Relaxed crystal structures

La2Cu7Al3 (P2/m), relaxed in r2SCAN:
{"group": "P2/m", "cell": {"a": 5.251, "b": 4.182, "c": 9.024, "beta": 90.77}, "sites": [["La", "2m", 0.2533, 0, 0.2477], ["Cu", "1b", 0, 0.5, 0], ["Cu", "1e", 0.5, 0.5, 0], ["Cu", "1f", 0, 0.5, 0.5], ["Cu", "2m", 0.2435, 0, 0.5839], ["Cu", "2m", 0.2502, 0, 0.9179], ["Al", "1h", 0.5, 0.5, 0.5], ["Al", "2n", 0.239, 0.5, 0.7563]]}

Mg5Al2 (Ibam), relaxed in r2SCAN:
{"group": "Ibam", "cell": {"a": 7.118, "b": 13.743, "c": 6.068}, "sites": [["Mg", "4a", 0, 0, 0.25], ["Mg", "8g", 0, 0.2328, 0.25], ["Mg", "8j", 0.1607, 0.4134, 0], ["Al", "8j", 0.2339, 0.6222, 0]]}
